Relaxed surfaces of UPt4Au (F-43m)

Miller indices refer to the conventional cell with roughly a = 7.5 Å. A slab's termination, or an adsorbate's site, needn't be the most stable one. Unless it was free, the lattice is the bulk crystal's, which may come from another functional.

A (111) slab with C added as an adsorbate (2 Au, 1 C, 8 Pt and 2 U atoms), relaxed in RPBE with the first 6 atoms held:
13
Lattice="5.3607 0 0 -2.6804 4.6425 0 0 0 22.5351" pbc="T T F"
Au 0 0 6.606
Pt 0 3.095 6.948
U 2.68 1.548 7.724
Pt 0 1.543 9.198
Pt -1.344 3.871 9.198
Pt 1.344 3.871 9.198
Au 2.68 1.548 10.854
Pt 0 0 11.4
U 0 3.095 11.893
Pt 1.32 0.762 13.651
Pt 4.041 0.762 13.651
Pt 2.68 3.118 13.651
C 2.68 1.547 14.785

A (111) slab (2 Au, 8 Pt and 2 U atoms), relaxed in RPBE with the first 6 atoms held:
12
Lattice="5.3607 0 0 -2.6804 4.6425 0 0 0 22.5351" pbc="T T F"
Au 0 0 6.606
Pt 0 3.095 6.948
U 2.68 1.548 7.724
Pt 0 1.543 9.198
Pt -1.344 3.871 9.198
Pt 1.344 3.871 9.198
Au 2.68 1.547 10.812
Pt 0 0 11.378
U 0 3.095 11.978
Pt 1.36 0.785 13.528
Pt 4.001 0.785 13.528
Pt 2.68 3.072 13.528

A (111) slab with CH3 added as an adsorbate (2 Au, 1 C, 3 H, 8 Pt and 2 U atoms), relaxed in RPBE with the first 6 atoms held:
16
Lattice="5.3607 0 0 -2.6804 4.6425 0 0 0 22.5351" pbc="T T F"
Pt 1.359 0.785 6.508
Pt 4.001 0.785 6.508
Pt 2.68 3.073 6.508
U 0 3.095 8.104
Pt 0 0 8.656
Au 2.68 1.548 9.198
Pt 0.002 1.554 10.843
Pt -1.334 3.862 10.842
Pt 1.333 3.865 10.842
U 2.68 1.546 12.294
Pt 0 3.097 13.242
Au 2.68 4.641 13.373
C 0 3.097 15.346
H -0.806 2.454 15.725
H 0.959 2.72 15.726
H -0.154 4.116 15.726
